Relaxed structures from a DFT study of CH3F adsorbed on Ni-terminated δ-Ni2Si(100) (axes b < a < c)

They can include metastable forms and reference structures, such as a clean host or a free molecule. Learned potentials proposed many of the starting structures, and made any amorphous part.

A slab (CFH3Ni48Si24), relaxed in rev-vdW-DF2 with the first 32 atoms held:
77
Lattice="10.2355 0 0 -0.551 10.2207 0 0 0 25" pbc="T T F"
Ni 0.311 1.679 6
Ni 7.85 4.234 6
Ni 5.154 6.789 6
Ni 2.457 9.344 6
Ni 4.737 0.949 6.646
Ni 2.041 3.504 6.646
Ni 9.58 6.059 6.646
Ni 6.883 8.614 6.646
Si 9.008 0.055 6.872
Si 6.311 2.61 6.872
Si 3.615 5.165 6.872
Si 0.918 7.72 6.872
Si 2.542 1.332 7.232
Si -0.155 3.887 7.232
Si 7.384 6.443 7.232
Si 4.687 8.998 7.232
Ni 8.507 2.226 7.459
Ni 5.81 4.782 7.459
Ni 3.114 7.337 7.459
Ni 0.417 9.892 7.459
Ni 6.777 0.401 8.104
Ni 4.081 2.956 8.104
Ni 1.384 5.511 8.104
Ni 8.923 8.067 8.104
Ni 0.762 2.154 8.508
Ni 8.3 4.709 8.508
Ni 5.604 7.264 8.508
Ni 2.907 9.819 8.508
Ni 9.268 0.329 9.154
Ni 6.571 2.884 9.154
Ni 3.874 5.439 9.154
Ni 1.178 7.994 9.154
Si 4.994 1.226 9.335
Si 2.299 3.779 9.347
Si 9.841 6.332 9.347
Si 7.146 8.886 9.334
Si 8.728 2.46 9.79
Si 6.036 5.02 9.787
Si 3.338 7.573 9.791
Si 0.642 10.13 9.788
Ni 2.773 1.579 9.927
Ni 0.077 4.132 9.927
Ni 7.619 6.688 9.925
Ni 4.923 9.246 9.905
Ni 4.496 3.4 10.533
Ni 1.801 5.952 10.538
Ni 9.343 8.505 10.537
Ni 7.184 0.831 10.578
Ni 0.351 1.718 11.043
Ni 7.887 4.276 11.042
Ni 5.191 6.826 11.045
Ni 2.492 9.382 11.045
Ni 4.713 0.921 11.563
Ni 2.017 3.481 11.577
Ni 9.557 6.035 11.577
Ni 6.86 8.591 11.562
Ni 8.483 2.202 12.208
Si 6.241 2.532 12.248
Ni 5.78 4.749 12.216
Ni 3.083 7.305 12.218
Si 4.672 8.975 12.214
Ni 0.387 9.86 12.215
Si 2.523 1.312 12.257
Si -0.171 3.871 12.258
Si 3.543 5.091 12.29
Si 7.363 6.425 12.254
Si 0.847 7.644 12.29
Si 8.385 10.203 12.26
Ni 4.043 2.909 12.89
Ni 1.344 5.469 12.906
Ni 8.879 8.027 12.896
Ni 6.739 0.357 12.951
F 6.527 0.323 15.132
H 4.56 0.872 15.262
H 4.36 9.33 15.452
C 5.236 0.127 15.704
H 5.345 0.264 16.785

A slab (CFH3Ni48Si24), relaxed in rev-vdW-DF2 with the first 32 atoms held:
77
Lattice="10.2355 0 0 -0.551 10.2207 0 0 0 25" pbc="T T F"
Ni 0.311 1.679 6
Ni 7.85 4.234 6
Ni 5.154 6.789 6
Ni 2.457 9.344 6
Ni 4.737 0.949 6.646
Ni 2.041 3.504 6.646
Ni 9.58 6.059 6.646
Ni 6.883 8.614 6.646
Si 9.008 0.055 6.872
Si 6.311 2.61 6.872
Si 3.615 5.165 6.872
Si 0.918 7.72 6.872
Si 2.542 1.332 7.232
Si -0.155 3.887 7.232
Si 7.384 6.443 7.232
Si 4.687 8.998 7.232
Ni 8.507 2.226 7.459
Ni 5.81 4.782 7.459
Ni 3.114 7.337 7.459
Ni 0.417 9.892 7.459
Ni 6.777 0.401 8.104
Ni 4.081 2.956 8.104
Ni 1.384 5.511 8.104
Ni 8.923 8.067 8.104
Ni 0.762 2.154 8.508
Ni 8.3 4.709 8.508
Ni 5.604 7.264 8.508
Ni 2.907 9.819 8.508
Ni 9.268 0.329 9.154
Ni 6.571 2.884 9.154
Ni 3.874 5.439 9.154
Ni 1.178 7.994 9.154
Si 4.996 1.224 9.348
Si 2.302 3.777 9.348
Si 9.841 6.331 9.336
Si 7.14 8.89 9.334
Si 8.733 2.467 9.787
Si 6.035 5.018 9.791
Si 3.34 7.575 9.787
Si 0.641 10.127 9.785
Ni 2.774 1.577 9.93
Ni 0.08 4.134 9.927
Ni 7.618 6.689 9.912
Ni 4.92 9.245 9.926
Ni 7.193 0.846 10.534
Ni 4.498 3.397 10.539
Ni 1.805 5.951 10.536
Ni 9.331 8.496 10.572
Ni 0.347 1.722 11.041
Ni 7.887 4.274 11.046
Ni 5.19 6.827 11.046
Ni 2.5 9.383 11.041
Ni 4.715 0.925 11.579
Ni 2.018 3.48 11.578
Ni 9.552 6.037 11.565
Ni 6.86 8.585 11.562
Ni 8.476 2.197 12.217
Ni 5.782 4.75 12.216
Si 7.368 6.426 12.235
Ni 3.084 7.306 12.216
Si 0.846 7.648 12.243
Ni 0.396 9.868 12.198
Si 8.389 10.202 12.226
Si 2.526 1.316 12.262
Si 6.24 2.534 12.291
Si -0.176 3.872 12.257
Si 3.544 5.09 12.287
Si 4.673 8.976 12.257
Ni 6.745 0.354 12.891
Ni 4.041 2.915 12.905
Ni 1.341 5.474 12.893
Ni 8.885 8.031 12.949
F 8.888 8.072 15.14
H 0.27 9.282 15.463
H 8.885 10.077 15.55
C 9.471 9.187 15.813
H 9.42 8.97 16.886

A slab (CFH3Ni48Si24), relaxed in rev-vdW-DF2 with the first 32 atoms held:
77
Lattice="10.2355 0 0 -0.551 10.2207 0 0 0 25" pbc="T T F"
Ni 0.311 1.679 6
Ni 7.85 4.234 6
Ni 5.154 6.789 6
Ni 2.457 9.344 6
Ni 4.737 0.949 6.646
Ni 2.041 3.504 6.646
Ni 9.58 6.059 6.646
Ni 6.883 8.614 6.646
Si 9.008 0.055 6.872
Si 6.311 2.61 6.872
Si 3.615 5.165 6.872
Si 0.918 7.72 6.872
Si 2.542 1.332 7.232
Si -0.155 3.887 7.232
Si 7.384 6.443 7.232
Si 4.687 8.998 7.232
Ni 8.507 2.226 7.459
Ni 5.81 4.782 7.459
Ni 3.114 7.337 7.459
Ni 0.417 9.892 7.459
Ni 6.777 0.401 8.104
Ni 4.081 2.956 8.104
Ni 1.384 5.511 8.104
Ni 8.923 8.067 8.104
Ni 0.762 2.154 8.508
Ni 8.3 4.709 8.508
Ni 5.604 7.264 8.508
Ni 2.907 9.819 8.508
Ni 9.268 0.329 9.154
Ni 6.571 2.884 9.154
Ni 3.874 5.439 9.154
Ni 1.178 7.994 9.154
Si 4.999 1.22 9.334
Si 2.298 3.78 9.335
Si 9.838 6.334 9.347
Si 7.144 8.887 9.348
Si 8.735 2.465 9.787
Si 6.034 5.018 9.785
Si 3.339 7.577 9.787
Si 0.641 10.129 9.791
Ni 2.775 1.579 9.913
Ni 0.078 4.135 9.926
Ni 7.616 6.688 9.93
Ni 4.922 9.244 9.926
Ni 7.199 0.841 10.535
Ni 1.8 5.956 10.536
Ni 9.34 8.507 10.538
Ni 4.488 3.387 10.572
Ni 0.349 1.718 11.046
Ni 7.892 4.272 11.041
Ni 5.19 6.834 11.041
Ni 2.493 9.383 11.046
Ni 4.709 0.925 11.563
Ni 2.019 3.475 11.564
Ni 9.557 6.035 11.578
Ni 6.861 8.591 11.579
Si 2.526 1.316 12.236
Ni 8.479 2.195 12.217
Si 6.241 2.538 12.232
Ni 5.788 4.76 12.197
Si 3.547 5.09 12.239
Ni 3.085 7.306 12.216
Ni 0.388 9.861 12.216
Si -0.169 3.866 12.257
Si 7.369 6.427 12.262
Si 0.847 7.646 12.288
Si 4.667 8.982 12.257
Si 8.386 10.2 12.29
Ni 6.733 0.366 12.892
Ni 4.046 2.918 12.949
Ni 1.35 5.466 12.893
Ni 8.884 8.025 12.905
F 4.073 2.937 15.14
H 4.946 4.755 15.48
H 6.039 3.317 15.555
C 5.053 3.718 15.821
H 4.848 3.616 16.892

A slab (CFH3Ni48Si24), relaxed in rev-vdW-DF2 with the first 32 atoms held:
77
Lattice="10.2355 0 0 -0.551 10.2207 0 0 0 25" pbc="T T F"
Ni 0.311 1.679 6
Ni 7.85 4.234 6
Ni 5.154 6.789 6
Ni 2.457 9.344 6
Ni 4.737 0.949 6.646
Ni 2.041 3.504 6.646
Ni 9.58 6.059 6.646
Ni 6.883 8.614 6.646
Si 9.008 0.055 6.872
Si 6.311 2.61 6.872
Si 3.615 5.165 6.872
Si 0.918 7.72 6.872
Si 2.542 1.332 7.232
Si -0.155 3.887 7.232
Si 7.384 6.443 7.232
Si 4.687 8.998 7.232
Ni 8.507 2.226 7.459
Ni 5.81 4.782 7.459
Ni 3.114 7.337 7.459
Ni 0.417 9.892 7.459
Ni 6.777 0.401 8.104
Ni 4.081 2.956 8.104
Ni 1.384 5.511 8.104
Ni 8.923 8.067 8.104
Ni 0.762 2.154 8.508
Ni 8.3 4.709 8.508
Ni 5.604 7.264 8.508
Ni 2.907 9.819 8.508
Ni 9.268 0.329 9.154
Ni 6.571 2.884 9.154
Ni 3.874 5.439 9.154
Ni 1.178 7.994 9.154
Si 4.999 1.22 9.334
Si 2.298 3.78 9.336
Si 9.838 6.334 9.348
Si 7.144 8.887 9.348
Si 8.735 2.465 9.787
Si 6.033 5.018 9.785
Si 3.339 7.576 9.787
Si 0.641 10.129 9.791
Ni 2.775 1.579 9.913
Ni 0.079 4.135 9.927
Ni 7.616 6.688 9.93
Ni 4.922 9.244 9.926
Ni 7.199 0.84 10.534
Ni 1.8 5.955 10.536
Ni 9.34 8.507 10.538
Ni 4.488 3.386 10.572
Ni 0.35 1.718 11.046
Ni 7.893 4.272 11.041
Ni 5.191 6.835 11.04
Ni 2.493 9.383 11.046
Ni 4.709 0.924 11.562
Ni 2.02 3.475 11.566
Ni 9.558 6.035 11.579
Ni 6.861 8.591 11.579
Si 2.527 1.316 12.236
Ni 8.48 2.195 12.216
Si 6.242 2.539 12.225
Ni 5.788 4.76 12.196
Si 3.547 5.09 12.242
Ni 3.085 7.306 12.216
Ni 0.388 9.862 12.216
Si -0.169 3.866 12.257
Si 7.369 6.427 12.261
Si 0.848 7.646 12.288
Si 4.667 8.982 12.257
Si 8.386 10.2 12.291
Ni 6.732 0.366 12.891
Ni 4.048 2.917 12.949
Ni 1.35 5.466 12.893
Ni 8.884 8.025 12.905
F 4.111 2.925 15.14
H 6.09 3.295 15.503
H 5 4.737 15.476
C 5.113 3.695 15.802
H 4.939 3.582 16.877

A slab (CFH3Ni48Si24), relaxed in rev-vdW-DF2 with the first 32 atoms held:
77
Lattice="10.2355 0 0 -0.551 10.2207 0 0 0 25" pbc="T T F"
Ni 0.311 1.679 6
Ni 7.85 4.234 6
Ni 5.154 6.789 6
Ni 2.457 9.344 6
Ni 4.737 0.949 6.646
Ni 2.041 3.504 6.646
Ni 9.58 6.059 6.646
Ni 6.883 8.614 6.646
Si 9.008 0.055 6.872
Si 6.311 2.61 6.872
Si 3.615 5.165 6.872
Si 0.918 7.72 6.872
Si 2.542 1.332 7.232
Si -0.155 3.887 7.232
Si 7.384 6.443 7.232
Si 4.687 8.998 7.232
Ni 8.507 2.226 7.459
Ni 5.81 4.782 7.459
Ni 3.114 7.337 7.459
Ni 0.417 9.892 7.459
Ni 6.777 0.401 8.104
Ni 4.081 2.956 8.104
Ni 1.384 5.511 8.104
Ni 8.923 8.067 8.104
Ni 0.762 2.154 8.508
Ni 8.3 4.709 8.508
Ni 5.604 7.264 8.508
Ni 2.907 9.819 8.508
Ni 9.268 0.329 9.154
Ni 6.571 2.884 9.154
Ni 3.874 5.439 9.154
Ni 1.178 7.994 9.154
Si 4.995 1.226 9.334
Si 2.299 3.779 9.347
Si 9.841 6.332 9.347
Si 7.146 8.887 9.335
Si 8.729 2.46 9.79
Si 6.036 5.021 9.787
Si 3.338 7.574 9.791
Si 0.642 10.13 9.788
Ni 2.774 1.58 9.926
Ni 0.077 4.132 9.928
Ni 7.619 6.689 9.925
Ni 4.922 9.245 9.908
Ni 4.496 3.401 10.532
Ni 1.801 5.952 10.538
Ni 9.343 8.505 10.537
Ni 7.185 0.832 10.576
Ni 0.352 1.718 11.043
Ni 7.887 4.276 11.042
Ni 5.191 6.828 11.045
Ni 2.493 9.383 11.045
Ni 4.713 0.92 11.562
Ni 2.018 3.482 11.577
Ni 9.557 6.035 11.577
Ni 6.86 8.592 11.564
Ni 8.484 2.203 12.207
Si 6.242 2.534 12.24
Ni 5.78 4.75 12.216
Ni 3.084 7.306 12.218
Si 4.673 8.977 12.22
Ni 0.388 9.86 12.215
Si 2.524 1.312 12.256
Si -0.17 3.871 12.258
Si 3.543 5.091 12.291
Si 7.363 6.426 12.254
Si 0.847 7.645 12.289
Si 8.386 10.203 12.261
Ni 4.044 2.91 12.888
Ni 1.344 5.47 12.906
Ni 8.88 8.027 12.896
Ni 6.74 0.36 12.951
F 6.532 0.379 15.131
H 4.682 1.244 15.265
H 4.189 9.669 15.459
C 5.228 0.399 15.707
H 5.362 0.52 16.788
